Relaxed structures from a DFT study of the aqueous cleavage of the Si-N bond of Si(NHSiH3)2(OH)-NHSiH3 (a cluster model of silicon nitride) by HF2⁻ with NH4⁺; 3 further explicit waters, its parts already together

They can include metastable forms and fragments. Learned potentials proposed many of the starting structures.

The products' complex (2 F, 24 H, 4 N, 4 O and 4 Si atoms, singlet), relaxed in B3LYP-D4 in a continuum of water:
38
pbc="F F F"
O 0.327 -0.671 -0.945
Si 0.203 1.011 -0.874
N 1.484 1.935 -0.16
Si 2.874 2.581 -0.943
N -1.292 1.722 -1.457
Si -2.573 2.311 -0.447
N 2.37 -1.581 1.071
Si 3.107 -0.365 2.07
F 0.939 1.174 -2.438
F -0.551 0.82 0.707
N -1.747 -1.576 1.394
O 0.427 -3.123 2.35
O -2.476 -0.551 -2.8
O -2.726 -2.63 -1.04
H -1.34 -0.649 1.166
H 1.404 2.12 0.837
H 2.557 3.575 -2.004
H 3.682 3.282 0.092
H 3.742 1.544 -1.563
H -3.311 -0.231 -3.175
H -2.133 3.249 0.619
H -3.322 1.204 0.196
H -3.518 3.048 -1.328
H 3.014 -2.257 0.655
H 4.029 0.563 1.363
H 3.891 -1.067 3.118
H 2.032 0.433 2.705
H -2.089 0.23 -2.332
H -0.993 -2.186 1.786
H -2.139 -1.998 0.521
H -2.687 -1.88 -1.687
H 0.698 -0.983 -1.782
H 0.561 -3.081 3.309
H -1.199 2.209 -2.349
H 1.174 -2.585 1.958
H -2.493 -1.463 2.086
H -3.659 -2.893 -1.014
H 1.734 -1.242 0.336

An intermediate (2 F, 24 H, 4 N, 4 O and 4 Si atoms, singlet), relaxed in B3LYP-D4 in a continuum of water:
38
pbc="F F F"
O 0.244 2.744 0.687
Si 0.561 1.292 -0.102
N 1.692 0.151 0.55
Si 3.373 0.045 0.177
N -0.305 0.898 -1.568
Si -0.016 1.631 -3.11
N -0.89 0.547 1.024
Si -2.404 1.498 1.168
F 1.825 2.027 -1.045
F -1.274 -2.199 0.322
N 0.452 -2.034 -1.647
O 0.291 -2.608 2.38
O 0.226 -0.18 3.66
O -2.842 -0.897 -1.374
H 0.784 3.485 0.378
H 1.365 -0.527 1.235
H 4.148 1.263 0.533
H 3.92 -1.086 0.975
H 3.639 -0.248 -1.256
H -1.236 0.48 -1.484
H 0.027 3.116 -3.073
H -1.145 1.233 -3.993
H 1.241 1.157 -3.743
H -0.501 0.442 1.981
H -3.505 0.554 1.467
H -2.68 2.208 -0.095
H -2.242 2.439 2.294
H -1.087 -0.431 0.734
H 0.137 -2.53 -2.486
H -0.207 -2.223 -0.835
H 0.425 -1.009 -1.814
H 1.405 -2.33 -1.418
H -0.295 -2.487 1.584
H 1.169 -2.809 2.023
H -0.453 -0.232 4.349
H 0.266 -1.09 3.272
H -3.745 -0.826 -1.034
H -2.362 -1.463 -0.721

The reactants' complex (2 F, 24 H, 4 N, 4 O and 4 Si atoms, singlet), relaxed in B3LYP-D4 in a continuum of water:
38
pbc="F F F"
O -0.595 -0.627 -2.379
Si -0.522 -0.529 -0.755
N 0.738 -1.35 0.031
Si 0.662 -2.898 0.808
N -2.036 -1.016 -0.174
Si -3.461 -1.44 -1.061
N -0.243 1.232 -0.387
Si -1.437 2.454 -0.972
F 2.082 1.861 -1.493
F -0.209 1.405 2.238
N 2.213 0.511 2.682
O -1.999 -0.428 2.764
O 3.305 0.258 0.099
O 1.443 0.556 -3.625
H 0.142 -0.221 -2.92
H 1.669 -0.917 0.014
H 0.025 -2.836 2.149
H -0.111 -3.867 -0.009
H 2.053 -3.387 0.972
H -0.178 1.329 0.676
H -3.23 -2.615 -1.938
H -4.517 -1.769 -0.073
H -3.941 -0.329 -1.924
H 0.714 1.513 -0.769
H -0.953 3.769 -0.506
H -2.747 2.121 -0.379
H -1.474 2.383 -2.445
H -2.151 -0.939 0.847
H 2.696 0.445 1.757
H 1.221 0.876 2.54
H 2.734 1.141 3.3
H 2.181 -0.418 3.113
H -2.811 0.027 3.031
H -1.336 0.299 2.611
H 4.249 0.189 -0.105
H 2.919 0.914 -0.552
H 1.153 1.178 -4.308
H 1.751 1.123 -2.859
